Relaxed structures from a DFT study of these cases:
- an N dangling bond (backed by two Si) with added H near the interface of Si3N4 on Si(001)
- an N dangling bond (backed by two Si) near the interface of Si3N4 on Si(001)

They can include metastable forms and reference structures, such as a clean host or a free molecule. Learned potentials proposed many of the starting structures, and made any amorphous part.

A periodic cell (H17N72Si163, charge -1), relaxed in r2SCAN:
252
Lattice="11.5491 0 0 0 11.5491 0 0.5542 0.4135 28.1478" pbc="T T T"
N 6.868 3.527 0.033
Si 6.568 8.944 0.024
N 11.412 5.023 0.101
N 6.57 10.633 0.127
H 0.098 5.997 0.252
N 4.041 3.92 0.466
N 4.163 0.227 0.573
Si 9.715 0.456 0.792
Si 9.926 4.556 0.976
Si 9.726 8.469 0.963
Si 2.482 3.45 1.141
Si 5.643 3.792 1.212
Si 2.555 11.515 1.23
Si 2.821 7.719 1.322
Si 5.651 11.408 1.405
Si 5.218 7.834 1.538
Si 9.967 2.366 2.215
Si 2.129 5.659 2.34
Si 9.772 6.39 2.374
Si 5.885 5.807 2.504
Si 9.632 10.203 2.482
Si 5.995 1.91 2.575
Si 2.167 9.633 2.571
Si 2.268 1.798 2.704
Si 5.717 9.674 2.927
Si 8.037 2.16 3.724
Si 0.187 6.053 3.698
Si 0.201 2.144 3.787
Si 7.874 6.048 3.768
Si 0.101 9.88 3.764
Si 3.968 5.77 3.886
Si 7.825 9.845 3.95
Si 4.147 1.927 4.053
Si 3.841 9.732 4.218
Si 0.182 4.106 5.109
Si 7.928 4.078 5.115
Si 0.168 7.924 5.14
Si 0.165 0.22 5.193
Si 7.893 0.267 5.225
Si 7.851 7.884 5.24
Si 4.047 3.925 5.3
Si 3.949 7.698 5.318
Si 4.004 0.119 5.493
Si 9.827 4.059 6.516
Si 9.809 0.178 6.601
Si 2.062 4.03 6.562
Si 6.019 4.03 6.561
Si 2.021 7.846 6.613
Si 5.93 7.837 6.6
Si 9.809 7.858 6.552
Si 2.012 0.201 6.689
Si 6.012 0.184 6.685
Si 9.81 2.15 7.917
Si 9.811 5.949 7.937
Si 5.975 2.146 7.981
Si 2.037 2.153 7.986
Si 2.053 5.931 7.959
Si 5.965 5.931 7.96
Si 2.066 9.766 7.976
Si 5.97 9.755 7.976
Si 9.805 9.767 7.952
Si 4.006 2.155 9.296
Si 7.908 2.15 9.318
Si 11.685 2.151 9.35
Si 7.885 5.949 9.313
Si 11.71 5.933 9.338
Si 4.006 5.957 9.287
Si 7.883 9.74 9.342
Si 4.017 9.775 9.308
Si 11.715 9.745 9.354
Si 4.014 0.186 10.598
Si 7.889 0.184 10.606
Si 11.714 0.177 10.627
Si 3.996 4.072 10.683
Si 7.878 4.068 10.716
Si 11.714 4.062 10.743
Si 4.012 7.846 10.701
Si 7.87 7.819 10.742
Si 11.725 7.817 10.749
Si 5.947 0.224 11.925
Si 2.101 0.207 11.96
Si 5.912 4.088 12.045
Si 9.797 11.674 11.97
Si 2.109 4.082 12.1
Si 9.796 4.074 12.091
Si 2.116 7.832 12.126
Si 5.915 7.83 12.103
Si 9.795 7.785 12.111
Si 5.879 2.13 13.315
Si 9.806 2.063 13.268
Si 2.07 9.858 13.334
Si 5.973 9.872 13.281
Si 2.144 2.105 13.357
Si 9.796 9.76 13.358
Si 2.138 5.933 13.607
Si 5.879 5.914 13.564
Si 9.802 5.918 13.596
Si 7.852 2.023 14.528
Si 11.725 2.029 14.598
Si 4.042 10.024 14.577
Si 7.862 9.739 14.679
Si 11.706 9.781 14.721
Si 4.024 2.197 14.796
Si 7.811 5.845 14.923
Si 11.76 5.929 14.994
Si 4.025 5.929 15.122
Si 7.849 11.723 15.921
Si 4.118 8.224 15.978
Si 11.639 11.732 16.024
Si 4.012 0.284 16.131
Si 7.868 3.741 16.081
Si 11.721 3.796 16.105
Si 7.78 7.866 16.147
Si 11.842 7.982 16.255
Si 3.998 3.807 16.584
H 9.612 9.788 17.122
Si 9.679 0.677 17.289
Si 9.799 3.154 17.287
Si 9.745 8.303 17.321
Si 2.362 8.687 17.409
Si 6.031 11.7 17.391
Si 1.988 11.796 17.406
Si 5.914 8.527 17.461
Si 6.177 3.211 17.652
Si 1.811 3.315 17.747
N 6.088 10.127 18.16
N 2.099 10.253 18.248
N 6.288 1.547 18.453
N 1.624 1.649 18.481
N 2.773 7.444 18.558
N 5.661 7.364 18.72
H 6.381 6.648 18.779
N 9.809 3.998 18.872
N 6.654 4.333 18.944
N 1.344 4.536 18.947
H 11.596 7.179 18.917
H 6.763 10.092 18.933
N 4.027 5.101 19.433
Si 4.189 6.837 19.412
N 11.136 9.898 19.442
Si 9.926 11.155 19.412
Si 1.361 7.345 19.569
Si 9.829 8.721 19.631
Si 8.229 4.063 19.675
Si 11.339 4.252 19.762
Si 1.26 10.17 19.802
Si 0.784 1.365 20.065
N 8.749 10.078 20.129
N 10.659 0.888 20.211
Si 6.414 1.667 20.228
Si 5.371 4.291 20.194
Si 2.48 4.913 20.275
H 10.036 1.67 20.379
N 7.825 2.617 20.614
N 1.626 8.748 20.557
N 5.107 2.696 20.696
N 0.506 2.929 20.657
N 1.781 6.358 20.838
N 1.579 11.546 20.812
N 9.299 7.76 20.988
H 6.121 8.644 21.035
N 8.4 5.047 21.085
N 4.192 7.172 21.18
N 10.961 5.074 21.267
N 5.985 0.539 21.494
Si 2.641 7.796 21.527
H 6.517 5.796 21.594
Si 8.324 9.215 21.605
N 5.791 5.094 21.669
Si 9.602 6.152 21.68
N 6.612 9.198 21.735
N 3.1 4.376 21.814
Si 11.253 3.491 22.045
Si 8.297 3.588 21.995
N 3.961 10.342 22.015
Si 4.872 1.755 22.143
Si 4.293 5.705 22.212
Si 2.714 11.423 22.22
N 3.16 1.572 22.345
Si 5.598 10.526 22.26
N 9.787 2.784 22.381
H 11.611 8.75 22.469
Si 2.513 3.094 22.825
H 11.028 11.552 22.806
N 11.325 7.968 23.048
N 2.439 8.075 23.122
N 0.825 3.049 23.217
N 8.971 9.533 23.229
N 9.297 6.415 23.416
N 7.993 3.808 23.709
N 5.435 2.005 23.807
Si 9.833 8.085 23.822
N 2.055 10.85 23.816
N 10.874 11.536 23.814
N 8.223 0.945 23.854
Si 9.107 2.409 23.901
N 4.23 5.937 23.919
Si 1.13 7.44 23.935
N 6.099 10.788 23.999
N 1.369 5.793 24.096
Si 9.217 11.077 24.169
H 4.438 7.928 24.262
Si 2.702 9.288 24.276
Si 6.584 0.848 24.425
N 3.084 3.519 24.371
H 0.599 5.283 24.517
Si 8.397 5.326 24.474
Si 2.832 5.194 24.739
Si 11.989 2.746 24.837
N 4.3 8.805 24.754
Si 0.782 11.538 24.773
N 7.049 6.297 24.89
Si 5.503 5.628 25.018
N 10.279 2.517 25.07
Si 4.47 2.779 25.053
N 1.42 8.447 25.322
Si 5.566 9.774 25.274
N 1.281 1.486 25.544
N 10.107 8.39 25.552
N 5.247 4.121 25.785
N 11.949 4.086 25.904
N 8.813 10.832 25.855
N 9.118 4.888 26.014
N 6.582 1.006 26.183
Si 10.31 3.725 26.247
N 11.867 10.719 26.154
N 3.925 1.726 26.314
N 6.997 8.829 26.297
Si 11.679 9.035 26.252
Si 8.832 9.219 26.349
Si 6.775 7.067 26.448
N 2.823 5.322 26.486
N 4.777 10.574 26.536
N 5.205 6.497 26.581
Si 2.305 1.711 26.933
Si 5.044 0.633 26.992
H 4.028 10.044 26.961
Si 8.004 11.934 27.021
Si 4.45 5.041 27.065
Si 1.422 4.571 27.157
H 10.262 3.261 27.632
Si 8.588 5.081 27.679
N 7.793 6.578 27.703
Si 12.001 11.069 27.824
N 9.036 1.325 27.898
N 2.055 3.175 27.943
H 2.99 8.314 28.042
N 11.62 9.241 28.033
N 2.04 11.878 27.995
H 7.758 2.971 28.117
H 8.399 7.309 28.066
N 8.855 8.996 28.063

A periodic cell (H17N72Si163, charge +1), relaxed in r2SCAN:
252
Lattice="11.5491 0 0 0 11.5491 0 0.5542 0.4135 28.1478" pbc="T T T"
N 6.88 3.536 0.035
Si 6.571 8.955 0.012
N 11.433 5.016 0.12
N 6.588 10.646 0.135
H 0.081 6.006 0.219
N 4.048 3.916 0.465
N 4.17 0.231 0.576
Si 9.731 0.443 0.787
Si 9.731 8.471 0.942
Si 9.936 4.551 0.965
Si 2.49 3.443 1.131
Si 5.649 3.797 1.207
Si 2.563 11.521 1.225
Si 2.822 7.726 1.318
Si 5.659 11.414 1.402
Si 5.221 7.843 1.529
Si 9.969 2.361 2.228
Si 2.134 5.665 2.342
Si 9.773 6.393 2.379
Si 5.886 5.815 2.499
Si 9.639 10.184 2.497
Si 6.002 1.918 2.578
Si 2.168 9.633 2.577
Si 2.274 1.806 2.712
Si 5.719 9.673 2.928
Si 8.04 2.163 3.73
Si 0.191 6.049 3.692
Si 0.21 2.146 3.789
Si 7.876 6.052 3.764
Si 0.103 9.884 3.765
Si 3.973 5.773 3.885
Si 7.82 9.855 3.953
Si 4.155 1.933 4.053
Si 3.841 9.744 4.217
Si 0.184 4.113 5.117
Si 7.931 4.085 5.12
Si 0.167 7.925 5.145
Si 0.166 0.225 5.2
Si 7.898 0.275 5.232
Si 7.854 7.887 5.243
Si 4.049 3.931 5.306
Si 3.959 7.699 5.319
Si 4.008 0.123 5.498
Si 9.83 4.062 6.519
Si 9.81 0.184 6.604
Si 2.067 4.035 6.566
Si 6.025 4.035 6.563
Si 5.935 7.846 6.602
Si 2.023 7.857 6.609
Si 9.808 7.866 6.552
Si 2.014 0.209 6.689
Si 6.016 0.189 6.686
Si 9.811 2.154 7.921
Si 9.811 5.956 7.938
Si 5.977 2.148 7.981
Si 2.039 2.157 7.988
Si 2.058 5.94 7.959
Si 5.966 5.934 7.962
Si 2.07 9.777 7.976
Si 5.974 9.762 7.978
Si 9.808 9.777 7.954
Si 4.01 2.161 9.293
Si 7.909 2.156 9.317
Si 11.686 2.159 9.348
Si 11.71 5.945 9.335
Si 4.009 5.967 9.285
Si 7.889 5.957 9.313
Si 7.887 9.745 9.341
Si 4.021 9.778 9.304
Si 11.715 9.752 9.351
Si 4.016 0.191 10.59
Si 7.889 0.189 10.604
Si 11.719 0.185 10.623
Si 3.996 4.077 10.674
Si 7.876 4.069 10.712
Si 11.716 4.069 10.736
Si 7.872 7.828 10.739
Si 11.731 7.831 10.746
Si 4.014 7.855 10.696
Si 5.946 0.229 11.921
Si 2.105 0.212 11.954
Si 5.911 4.097 12.038
Si 9.8 11.681 11.965
Si 2.11 4.092 12.09
Si 9.796 4.084 12.087
Si 2.122 7.837 12.121
Si 5.916 7.833 12.096
Si 9.799 7.792 12.108
Si 2.144 2.116 13.34
Si 5.875 2.135 13.303
Si 9.803 2.071 13.262
Si 9.801 9.771 13.349
Si 2.071 9.865 13.325
Si 5.976 9.871 13.269
Si 2.14 5.94 13.597
Si 5.88 5.921 13.555
Si 9.803 5.927 13.588
Si 7.843 2.034 14.527
Si 11.732 2.041 14.591
Si 4.046 10.026 14.573
Si 7.861 9.743 14.671
Si 11.713 9.784 14.719
Si 4.02 2.214 14.789
Si 7.81 5.853 14.916
Si 11.765 5.934 14.986
Si 4.026 5.93 15.113
Si 7.859 11.725 15.907
Si 4.122 8.219 15.965
Si 11.63 11.742 16.007
Si 4.016 0.295 16.108
Si 7.871 3.753 16.075
Si 11.722 3.807 16.096
Si 7.79 7.873 16.136
Si 11.841 7.986 16.246
Si 4 3.821 16.579
H 9.609 9.797 17.108
Si 9.682 0.687 17.29
Si 9.802 3.166 17.284
Si 9.748 8.315 17.323
Si 1.994 0.256 17.404
Si 2.37 8.69 17.404
Si 6.031 11.71 17.395
Si 5.915 8.528 17.454
Si 6.18 3.222 17.652
Si 1.813 3.326 17.744
N 6.079 10.134 18.144
N 2.091 10.26 18.23
N 6.291 1.554 18.445
N 1.621 1.656 18.465
N 2.779 7.45 18.548
N 5.665 7.37 18.711
H 6.393 6.665 18.788
N 9.813 4.005 18.865
N 6.657 4.339 18.939
N 1.346 4.544 18.94
H 11.604 7.189 18.905
H 6.667 10.094 18.984
N 4.03 5.105 19.426
Si 4.193 6.84 19.408
N 11.138 9.907 19.434
Si 9.927 11.162 19.416
Si 1.366 7.351 19.564
Si 9.829 8.731 19.632
Si 8.232 4.07 19.672
Si 11.342 4.261 19.76
Si 1.261 10.178 19.8
Si 0.787 1.375 20.065
N 8.753 10.088 20.131
N 10.663 0.903 20.196
Si 6.42 1.674 20.23
Si 5.373 4.296 20.193
Si 2.484 4.917 20.273
H 10.038 1.681 20.378
N 1.635 8.755 20.546
N 7.832 2.622 20.607
N 5.11 2.7 20.688
N 0.515 2.939 20.655
N 1.788 6.365 20.832
N 1.585 11.555 20.802
N 9.3 7.766 20.982
N 8.405 5.053 21.079
H 6.108 8.615 21.07
N 4.2 7.178 21.173
N 10.966 5.082 21.263
N 5.988 0.543 21.49
Si 2.65 7.806 21.521
H 6.52 5.801 21.592
Si 8.323 9.219 21.605
N 5.794 5.099 21.666
Si 9.605 6.159 21.675
N 6.612 9.202 21.733
N 3.104 4.381 21.812
Si 11.258 3.498 22.044
Si 8.302 3.595 21.991
N 3.962 10.345 22.01
Si 4.873 1.76 22.138
Si 4.297 5.71 22.211
Si 2.719 11.428 22.218
N 3.162 1.578 22.341
Si 5.599 10.53 22.257
N 9.791 2.789 22.377
H 11.616 8.758 22.467
Si 2.515 3.099 22.823
H 11.035 11.555 22.804
N 11.329 7.973 23.04
N 2.444 8.079 23.116
N 0.827 3.056 23.219
N 8.974 9.539 23.226
N 9.299 6.423 23.41
N 7.997 3.816 23.705
N 8.227 0.95 23.85
N 5.439 2.01 23.803
Si 9.838 8.091 23.815
N 2.058 10.854 23.811
N 10.878 11.543 23.811
Si 9.109 2.416 23.896
N 4.232 5.943 23.918
Si 1.133 7.442 23.926
N 6.099 10.795 23.998
N 1.371 5.795 24.093
Si 9.222 11.083 24.161
H 4.438 7.932 24.27
Si 2.705 9.292 24.27
Si 6.589 0.855 24.419
N 3.087 3.523 24.371
H 0.596 5.285 24.501
Si 8.398 5.337 24.465
Si 2.834 5.198 24.736
Si 11.988 2.749 24.837
N 4.302 8.812 24.757
Si 0.786 11.541 24.768
N 7.051 6.306 24.889
Si 4.476 2.785 25.047
Si 5.507 5.633 25.015
N 10.277 2.522 25.071
N 1.425 8.447 25.315
Si 5.569 9.78 25.271
N 1.282 1.488 25.544
N 10.112 8.393 25.548
N 5.253 4.124 25.784
N 11.948 4.086 25.913
N 8.822 10.841 25.852
N 9.12 4.904 26.008
N 6.592 1.013 26.182
Si 10.306 3.735 26.239
Si 11.684 9.034 26.239
N 11.874 10.72 26.151
N 3.932 1.729 26.312
N 7.003 8.837 26.298
Si 8.838 9.226 26.339
Si 6.777 7.074 26.445
N 2.827 5.322 26.487
N 4.793 10.575 26.548
N 5.21 6.5 26.585
Si 2.312 1.712 26.924
Si 5.053 0.639 26.986
H 4.026 10.054 26.951
Si 8.015 11.94 27.011
Si 4.456 5.042 27.059
Si 1.431 4.569 27.155
H 10.226 3.28 27.634
Si 8.59 5.095 27.669
N 7.792 6.588 27.708
Si 12.015 11.06 27.818
N 9.05 1.32 27.909
N 2.062 3.172 27.944
H 2.982 8.316 28.04
N 11.631 9.235 28.029
N 2.045 11.882 27.998
H 7.756 2.978 28.101
H 8.403 7.319 28.064
N 8.861 9.007 28.059

A periodic cell (H17N72Si163, charge -1), relaxed in HSE06:
252
Lattice="11.5491 0 0 0 11.5491 0 0.5542 0.4135 28.1478" pbc="T T T"
N 6.876 3.526 0.042
Si 6.561 8.937 0.013
N 11.422 5.004 0.121
N 6.558 10.624 0.125
H 0.081 5.987 0.239
N 4.047 3.926 0.468
N 4.157 0.225 0.573
Si 9.707 0.449 0.795
Si 9.929 4.548 0.979
Si 9.723 8.473 0.953
Si 2.491 3.452 1.141
Si 5.647 3.793 1.213
Si 2.551 11.515 1.229
Si 2.827 7.716 1.345
Si 5.643 11.4 1.403
Si 5.221 7.83 1.548
Si 9.963 2.359 2.215
Si 2.133 5.652 2.345
Si 9.777 6.388 2.369
Si 5.889 5.803 2.508
Si 9.634 10.2 2.482
Si 5.992 1.905 2.573
Si 2.173 9.636 2.58
Si 2.27 1.798 2.704
Si 5.717 9.673 2.93
Si 8.035 2.155 3.724
Si 0.189 6.05 3.698
Si 0.2 2.143 3.785
Si 7.879 6.047 3.768
Si 0.104 9.879 3.766
Si 3.971 5.769 3.887
Si 7.827 9.844 3.952
Si 4.148 1.926 4.056
Si 3.844 9.735 4.224
Si 0.182 4.105 5.109
Si 7.929 4.076 5.115
Si 0.171 7.922 5.14
Si 0.166 0.22 5.193
Si 7.895 0.265 5.226
Si 7.854 7.882 5.241
Si 4.048 3.925 5.301
Si 3.952 7.697 5.317
Si 4.006 0.122 5.498
Si 9.827 4.056 6.517
Si 9.81 0.177 6.602
Si 2.063 4.029 6.562
Si 6.021 4.03 6.561
Si 2.023 7.845 6.613
Si 5.931 7.837 6.6
Si 9.811 7.857 6.552
Si 2.012 0.202 6.69
Si 6.015 0.184 6.687
Si 9.811 2.149 7.918
Si 9.812 5.948 7.937
Si 5.978 2.147 7.982
Si 2.038 2.153 7.988
Si 2.053 5.931 7.959
Si 5.967 5.931 7.96
Si 2.067 9.766 7.976
Si 5.972 9.754 7.977
Si 9.806 9.766 7.953
Si 4.007 2.155 9.297
Si 7.909 2.151 9.319
Si 7.886 5.949 9.314
Si 11.711 5.933 9.339
Si 4.007 5.957 9.287
Si 7.884 9.739 9.343
Si 4.019 9.774 9.308
Si 11.685 2.152 9.351
Si 11.716 9.745 9.354
Si 4.016 0.186 10.597
Si 7.89 0.184 10.606
Si 11.714 0.176 10.627
Si 3.997 4.072 10.683
Si 7.879 4.068 10.717
Si 11.715 4.062 10.744
Si 4.013 7.846 10.702
Si 7.87 7.819 10.744
Si 11.725 7.817 10.75
Si 5.948 0.224 11.925
Si 2.101 0.206 11.959
Si 5.913 4.088 12.046
Si 9.797 11.674 11.97
Si 2.11 4.082 12.099
Si 9.796 4.076 12.092
Si 2.118 7.831 12.126
Si 5.916 7.829 12.105
Si 9.794 7.785 12.113
Si 5.88 2.129 13.316
Si 9.806 2.064 13.268
Si 2.07 9.858 13.332
Si 5.975 9.872 13.282
Si 2.144 2.105 13.356
Si 9.795 9.762 13.358
Si 2.139 5.931 13.607
Si 5.881 5.913 13.566
Si 9.801 5.919 13.598
Si 7.854 2.025 14.529
Si 11.725 2.031 14.597
Si 4.043 10.024 14.575
Si 7.862 9.741 14.683
Si 11.706 9.782 14.719
Si 4.024 2.195 14.794
Si 7.812 5.845 14.927
Si 11.76 5.93 14.993
Si 4.024 5.922 15.121
Si 7.849 11.727 15.923
Si 4.116 8.221 15.973
Si 11.641 11.734 16.02
Si 4.013 0.283 16.131
Si 7.864 3.738 16.085
Si 11.719 3.795 16.105
Si 7.782 7.869 16.149
Si 11.841 7.985 16.253
Si 3.996 3.803 16.583
H 9.619 9.808 17.112
Si 9.684 0.677 17.285
Si 9.797 3.15 17.289
Si 9.749 8.321 17.32
Si 2.359 8.689 17.405
Si 6.032 11.702 17.392
Si 1.988 11.797 17.402
Si 5.909 8.528 17.456
Si 6.173 3.204 17.659
Si 1.809 3.312 17.747
N 6.093 10.127 18.15
N 2.099 10.253 18.24
N 6.283 1.547 18.459
N 1.625 1.649 18.475
N 2.77 7.441 18.548
N 5.648 7.364 18.711
H 6.371 6.655 18.779
N 9.806 3.99 18.873
N 6.65 4.327 18.946
N 1.34 4.53 18.948
H 11.595 7.191 18.896
H 6.768 10.089 18.919
N 4.022 5.098 19.429
Si 4.18 6.834 19.408
N 11.145 9.893 19.434
Si 9.939 11.15 19.404
Si 1.361 7.346 19.555
Si 9.837 8.723 19.632
Si 8.226 4.058 19.677
Si 11.335 4.245 19.762
Si 1.267 10.171 19.795
Si 0.791 1.364 20.058
N 8.766 10.076 20.128
N 10.672 0.884 20.198
Si 6.407 1.677 20.233
Si 5.367 4.291 20.196
Si 2.477 4.914 20.271
H 10.05 1.66 20.388
N 1.631 8.745 20.545
N 7.82 2.622 20.62
N 5.103 2.699 20.704
N 0.506 2.926 20.657
N 1.775 6.358 20.827
N 1.591 11.546 20.802
N 9.304 7.763 20.989
H 6.126 8.658 21.041
N 8.4 5.048 21.083
N 4.184 7.168 21.174
N 10.956 5.068 21.265
N 5.979 0.547 21.498
Si 2.632 7.787 21.519
H 6.515 5.795 21.589
Si 8.333 9.22 21.603
N 5.786 5.099 21.664
Si 9.601 6.153 21.682
N 6.621 9.218 21.73
N 3.097 4.381 21.81
Si 11.252 3.488 22.043
Si 8.302 3.591 21.995
N 3.964 10.352 22.047
Si 4.868 1.755 22.149
Si 4.287 5.704 22.206
Si 2.712 11.431 22.221
N 3.157 1.579 22.343
Si 5.603 10.537 22.27
N 9.786 2.777 22.376
H 11.612 8.726 22.458
Si 2.51 3.1 22.822
H 11.017 11.564 22.816
N 11.324 7.955 23.046
N 2.436 8.077 23.114
N 0.825 3.061 23.217
N 8.978 9.539 23.226
N 9.288 6.421 23.415
N 8.004 3.811 23.706
N 5.431 2 23.813
Si 9.833 8.089 23.816
N 2.041 10.861 23.806
N 10.864 11.55 23.821
N 8.223 0.95 23.867
Si 9.113 2.411 23.9
N 4.229 5.935 23.915
Si 1.132 7.444 23.938
N 6.108 10.787 24.004
N 1.376 5.799 24.112
Si 9.213 11.079 24.175
H 4.422 7.932 24.275
Si 2.7 9.304 24.254
Si 6.584 0.848 24.433
N 3.08 3.517 24.371
H 0.611 5.29 24.538
Si 8.4 5.327 24.474
Si 2.838 5.191 24.743
Si 11.996 2.756 24.837
N 4.292 8.817 24.751
Si 0.775 11.548 24.772
N 7.047 6.286 24.896
Si 5.498 5.625 25.017
N 10.287 2.534 25.064
Si 4.465 2.773 25.055
N 1.416 8.466 25.308
Si 5.566 9.774 25.275
N 1.28 1.491 25.546
N 10.105 8.4 25.544
N 5.236 4.12 25.782
N 11.953 4.09 25.911
N 8.802 10.83 25.857
N 9.122 4.896 26.014
N 6.578 1.004 26.188
Si 10.313 3.732 26.247
Si 11.674 9.048 26.238
N 11.861 10.73 26.152
N 3.923 1.718 26.315
N 6.994 8.823 26.297
Si 8.828 9.219 26.346
Si 6.774 7.06 26.448
N 2.825 5.318 26.491
N 4.782 10.567 26.542
N 5.204 6.491 26.575
Si 2.306 1.708 26.936
Si 5.044 0.626 26.994
H 4.024 10.041 26.95
Si 7.997 11.928 27.026
Si 4.45 5.036 27.064
Si 1.429 4.563 27.165
H 10.248 3.249 27.63
Si 8.589 5.082 27.679
N 7.787 6.576 27.708
Si 11.993 11.071 27.822
N 9.026 1.314 27.909
N 2.067 3.172 27.947
N 11.611 9.249 28.02
N 2.032 11.88 28
H 7.766 2.972 28.127
H 8.394 7.311 28.061
H 2.994 8.311 28.066
N 8.849 8.991 28.058
